Relaxed structures: Im-3m W(100) on Aea2 Si2CN4(100)

10 cells of W(100) on 3 of Si2CN4(100), with [03-1] along [01-3]; the film is strained by +2.7% and −1.4% in the plane and −0.3% along its normal. The learned potential PET-MAD placed the film on the substrate, for up to three pairs of terminations. DFT then relaxed up to 6 Å on each side of the interface, with the rest of the substrate held and the rest of the film rigid, and the same atoms of each slab alone.

The interface (C21N84Si42W80), relaxed in r2SCAN+rVV10:
227
Lattice="7.2527 6.9684 0 -7.2527 6.9684 0 0 0 43.2" pbc="T T F"
N -0.733 2.68 6.51
N -3.151 9.649 6.51
N 1.685 9.649 6.51
N -5.366 7.804 6.935
N -0.531 7.804 6.935
N 4.304 7.804 6.935
Si -2.223 2.332 7.004
N -4.987 5.424 6.997
N -0.152 5.425 6.997
N 4.683 5.424 6.997
C -5.122 6.603 6.966
C -0.287 6.603 6.966
C 4.548 6.603 6.966
Si -4.64 9.3 7.004
Si 0.195 9.3 7.004
Si -0.022 3.79 7.526
Si -2.439 10.758 7.526
Si 2.396 10.758 7.526
N -3.172 3.497 7.802
N 1.663 3.497 7.802
N -0.755 10.465 7.802
N -0.738 3.741 9.142
N -3.155 10.709 9.142
N 1.68 10.709 9.142
Si -2.417 4.102 9.261
Si 2.419 4.102 9.261
Si 0.001 11.07 9.261
N -2.688 5.763 9.444
N 2.147 5.763 9.444
N -0.27 12.732 9.444
C -2.635 6.93 9.743
C 2.201 6.93 9.743
C 7.036 6.93 9.743
N -0.228 1.131 10.029
N -2.646 8.1 10.029
N 2.189 8.1 10.029
Si 0.004 2.788 10.369
Si -2.413 9.756 10.369
Si 2.422 9.756 10.369
N -3.163 3.189 10.528
N 1.672 3.189 10.528
N -0.746 10.158 10.528
N -0.737 3.167 11.88
N -3.154 10.136 11.88
N 1.681 10.136 11.88
Si -2.412 2.816 12.034
Si 2.423 2.816 12.034
Si 0.005 9.784 12.034
N -5.109 8.164 12.418
N -0.274 8.164 12.418
N 4.561 8.164 12.418
C -5.077 6.968 12.56
C -0.242 6.968 12.56
C 4.593 6.968 12.56
N -5.109 5.772 12.701
N -0.274 5.772 12.701
N 4.561 5.772 12.701
Si 0.005 4.153 13.085
Si -2.412 11.121 13.085
Si 2.423 11.121 13.085
N -3.154 3.801 13.24
N 1.681 3.801 13.24
N -0.737 10.769 13.24
N -0.737 3.801 14.603
N -3.154 10.769 14.603
N 1.681 10.769 14.603
Si -2.412 4.153 14.757
Si 2.423 4.153 14.757
Si 0.005 11.121 14.757
N -2.692 5.772 15.142
N 2.144 5.772 15.142
N -0.274 12.741 15.142
C -2.66 6.968 15.283
C 2.175 6.968 15.283
C 7.01 6.968 15.283
N -0.274 1.196 15.424
N -2.692 8.164 15.424
N 2.144 8.164 15.424
Si 0.005 2.816 15.809
Si -2.412 9.784 15.809
Si 2.423 9.784 15.809
N -3.154 3.167 15.963
N 1.681 3.167 15.963
N -0.737 10.136 15.963
N -0.737 3.167 17.326
N -3.154 10.136 17.326
N 1.681 10.136 17.326
Si -2.412 2.816 17.481
Si 2.423 2.816 17.481
Si 0.005 9.784 17.481
N -5.109 8.164 17.865
N -0.274 8.164 17.865
N 4.561 8.164 17.865
C -5.077 6.968 18.006
C -0.242 6.968 18.006
C 4.593 6.968 18.006
N -5.109 5.772 18.148
N -0.274 5.772 18.148
N 4.561 5.772 18.148
Si 0.005 4.153 18.532
Si -2.412 11.121 18.532
Si 2.423 11.121 18.532
N -3.154 3.801 18.687
N 1.681 3.801 18.687
N -0.737 10.769 18.687
N -0.743 3.803 20.031
N -3.142 10.749 20.068
N 1.692 10.771 20.052
Si -2.417 4.117 20.22
Si 2.433 4.129 20.206
Si 0.007 11.09 20.223
N -2.49 8.092 20.432
N 2.141 5.746 20.604
C -2.596 6.901 20.567
C 2.216 6.944 20.645
N -2.754 5.708 20.696
C 6.966 6.945 20.731
N 2.223 8.147 20.685
N -0.274 12.709 20.663
N -0.363 1.178 20.821
Si -0.016 2.802 21.216
Si -2.384 9.636 21.166
Si 2.461 9.735 21.2
N -3.12 3.079 21.415
N 1.665 3.136 21.371
N -0.719 10.038 21.391
N -5.169 7.705 22.489
N -0.73 3.204 22.723
N -3.163 9.611 22.696
N 1.687 10.042 22.711
Si 2.396 2.426 22.751
Si 0.06 9.503 22.828
N 0.07 7.747 22.88
Si -2.377 2.818 22.967
C -5.287 6.708 23.118
C 0.449 6.679 23.283
N 4.599 8.151 23.57
N 0.847 5.585 23.714
C 5.031 6.973 23.659
N -5.469 5.676 23.769
Si 2.385 11.032 23.957
Si 0.13 3.919 24.104
N 5.268 5.887 24.135
N 1.571 2.894 24.196
N -3.131 3.812 24.154
N -0.8 9.961 24.239
Si -2.5 9.405 24.375
W -1.782 4.508 25.736
W -1.517 11.548 25.735
W 0.14 1.865 25.891
W 2.86 3.093 25.858
W -5.801 5.867 25.941
W 1.302 5.874 25.925
W -2.686 7.275 25.901
W 4.445 7.387 25.864
W -0.11 8.9 25.904
W 2.919 9.998 26.029
W 3.592 5.226 27.311
W 6.573 6.639 27.323
W -2.088 2.43 27.373
W 0.701 3.861 27.394
W -3.689 5.228 27.416
W -0.695 6.617 27.377
W 2.159 7.94 27.371
W -5.059 7.996 27.352
W -2.175 9.399 27.388
W 0.71 10.815 27.401
W -1.462 11.509 28.949
W 0.02 1.736 28.981
W 2.898 3.137 28.971
W -1.454 4.533 28.976
W -5.8 5.922 29.013
W 1.455 5.917 29.01
W -2.895 7.316 28.981
W 4.361 7.308 28.955
W 0.005 8.708 28.993
W 2.904 10.081 28.995
W -2.167 2.429 30.519
W 0.731 3.825 30.525
W -3.622 5.218 30.536
W 3.633 5.225 30.506
W -0.724 6.617 30.524
W 6.532 6.618 30.509
W -5.064 8.01 30.521
W 2.188 8.005 30.52
W -2.169 9.409 30.519
W 0.721 10.801 30.528
W 0.005 1.738 32.115
W 2.907 3.131 32.115
W -1.445 4.525 32.115
W -5.797 5.918 32.115
W 1.456 5.918 32.115
W -2.896 7.312 32.115
W 4.357 7.312 32.115
W 0.006 8.706 32.115
W 2.907 10.1 32.115
W -1.445 11.493 32.115
W -2.171 2.436 33.65
W 0.73 3.829 33.65
W -3.622 5.223 33.65
W 3.631 5.223 33.65
W -0.721 6.617 33.65
W 6.532 6.617 33.65
W -5.072 8.01 33.65
W 2.181 8.01 33.65
W -2.171 9.404 33.65
W 0.73 10.798 33.65
W 0.003 1.74 35.297
W 2.904 3.134 35.297
W -1.448 4.527 35.297
W -5.799 5.921 35.297
W 1.454 5.921 35.297
W -2.898 7.315 35.297
W 4.354 7.315 35.297
W 0.003 8.709 35.297
W 2.904 10.102 35.297
W -1.448 11.496 35.297
W -2.179 2.438 36.678
W 0.722 3.832 36.678
W -3.63 5.226 36.678
W 3.623 5.226 36.678
W -0.729 6.619 36.678
W 6.524 6.619 36.678
W -5.08 8.013 36.678
W 2.172 8.013 36.678
W -2.179 9.407 36.678
W 0.722 10.8 36.678

The strained slab of Im-3m W(100) alone (W80), relaxed in r2SCAN+rVV10:
80
Lattice="7.2527 6.9684 0 -7.2527 6.9684 0 0 0 24" pbc="T T F"
W 0.353 1.722 6.622
W 2.695 3.267 6.622
W -1.657 4.661 6.622
W 1.804 5.904 6.622
W -6.008 6.054 6.622
W -2.547 7.297 6.622
W 4.145 7.448 6.622
W -0.206 8.841 6.622
W 3.255 10.085 6.622
W -1.097 11.478 6.622
W -2.064 2.484 8.091
W 0.761 3.9 8.091
W -3.591 5.293 8.091
W 3.738 5.271 8.091
W -0.613 6.665 8.091
W 6.563 6.687 8.091
W -4.965 8.058 8.091
W 2.211 8.081 8.091
W -2.14 9.474 8.091
W 0.837 10.845 8.091
W 0.086 1.796 9.677
W 2.962 3.194 9.677
W -1.39 4.588 9.677
W -5.742 5.981 9.677
W 1.537 5.976 9.677
W -2.815 7.37 9.677
W 4.412 7.375 9.677
W 0.06 8.769 9.677
W 2.987 10.158 9.677
W -1.364 11.551 9.677
W -2.104 2.496 11.237
W 0.8 3.888 11.237
W -3.551 5.282 11.237
W 3.698 5.283 11.237
W -0.653 6.677 11.237
W 6.602 6.675 11.237
W -5.005 8.07 11.237
W 2.251 8.069 11.237
W -2.101 9.463 11.237
W 0.797 10.858 11.237
W 0.074 1.798 12.823
W 2.975 3.192 12.823
W -1.377 4.585 12.823
W -5.729 5.979 12.823
W 1.524 5.979 12.823
W -2.828 7.373 12.823
W 4.425 7.373 12.823
W 0.074 8.767 12.823
W 2.975 10.16 12.823
W -1.377 11.554 12.823
W -2.103 2.496 14.358
W 0.798 3.89 14.358
W -3.554 5.284 14.358
W 3.699 5.284 14.358
W -0.652 6.677 14.358
W 6.6 6.677 14.358
W -5.004 8.071 14.358
W 2.249 8.071 14.358
W -2.103 9.465 14.358
W 0.798 10.858 14.358
W 0.071 1.801 16.005
W 2.972 3.195 16.005
W -1.38 4.588 16.005
W -5.731 5.982 16.005
W 1.521 5.982 16.005
W -2.83 7.376 16.005
W 4.423 7.376 16.005
W 0.071 8.769 16.005
W 2.972 10.163 16.005
W -1.38 11.557 16.005
W -2.111 2.499 17.386
W 0.79 3.893 17.386
W -3.562 5.287 17.386
W 3.691 5.287 17.386
W -0.66 6.68 17.386
W 6.592 6.68 17.386
W -5.012 8.074 17.386
W 2.24 8.074 17.386
W -2.111 9.467 17.386
W 0.79 10.861 17.386
